Relaxed structures: In0.4375Ga0.5625As0.4375Sb0.5625/In0.5Al0.5As0.5Sb0.5 on InAs(001)

Each layer is strained to the substrate's lattice, and an alloy is one quasirandom cell.

A superlattice of the two layers (Al12As22Ga15In21Sb26), relaxed in r2SCAN:
96
Lattice="8.6069 0 0 0 8.6069 0 0 0 36.6578" pbc="T T T"
In 8.538 4.279 0.652
Ga 4.344 4.353 0.652
Ga 4.298 8.599 0.793
Ga 8.601 0.037 0.86
As 6.427 0.008 2.217
As 2.165 0.098 2.158
Sb 2.231 4.202 2.177
Sb 6.347 4.316 2.345
Ga 2.131 2.049 3.689
Ga 6.469 2.014 3.723
In 2.196 6.547 3.671
Ga 6.388 6.61 3.704
As 0.012 2.07 5.01
Sb 8.51 6.488 5.21
Sb 4.284 2.086 5.285
Sb 4.376 6.507 5.411
In 8.567 4.119 6.667
In 0.063 0.14 6.812
Ga 4.351 4.256 6.83
Ga 4.232 0.04 6.941
As 2.217 0.059 8.335
Sb 2.196 4.284 8.339
Sb 6.386 0.132 8.429
Sb 6.42 4.158 8.472
In 2.115 6.589 9.935
In 2.199 2.059 10.041
In 6.52 6.486 10.021
Ga 6.421 2.101 10.132
As 8.523 2.029 11.447
As 0.033 6.629 11.548
As 4.401 2.094 11.58
Sb 4.295 6.484 11.697
In 8.606 4.301 12.817
Ga 8.573 0.065 12.993
Ga 4.332 4.138 12.968
Ga 4.351 0.14 13.132
As 2.116 0.165 14.351
As 6.506 0.061 14.496
Sb 2.212 4.171 14.468
Sb 6.419 4.287 14.531
In 2.194 6.605 15.84
Ga 6.434 6.582 15.885
Ga 2.059 2.024 15.981
Ga 6.563 2.068 16.009
Sb 4.296 2.07 17.446
As 0.024 2.157 17.428
Sb 8.539 6.408 17.436
Sb 4.393 6.534 17.542
Al 0.076 4.181 18.882
Al 4.24 4.27 18.928
Al 4.331 0.035 19.136
In 8.583 0.061 19.065
As 2.154 4.292 20.271
Sb 6.465 4.194 20.419
As 2.255 8.596 20.452
As 6.352 0.073 20.557
In 2.196 2.19 21.897
In 2.222 6.399 21.929
Al 6.414 2.05 21.99
In 6.377 6.499 22.062
Sb 8.544 2.105 23.524
Sb 4.371 2.223 23.635
As 4.259 6.387 23.64
Sb 0.042 6.489 23.656
Al 4.32 4.425 25.112
In 4.246 8.515 25.229
In 8.551 4.253 25.271
In 0.09 0.05 25.395
Sb 2.278 4.224 26.77
As 2.222 0.064 26.917
Sb 6.291 4.348 26.889
Sb 6.416 8.568 27.007
Al 2.309 2.072 28.327
Al 6.281 2.188 28.434
In 2.183 6.496 28.412
Al 6.417 6.416 28.556
Sb 0.027 2.249 29.741
As 4.257 2.14 29.879
As 8.538 6.369 29.853
As 4.366 6.465 29.962
Al 4.217 4.295 31.225
Al 4.304 0.013 31.254
Al 0.097 4.401 31.312
In 8.569 8.547 31.339
As 2.28 8.573 32.647
As 6.291 0.046 32.726
Sb 6.429 4.248 32.738
As 2.188 4.358 32.656
In 2.181 2.139 34.132
Al 6.404 2.009 34.177
In 2.307 6.492 34.272
In 6.289 6.562 34.346
Sb 8.513 1.998 35.746
Sb 4.38 2.134 35.852
Sb 0.012 6.614 35.856
As 4.281 6.503 36.048
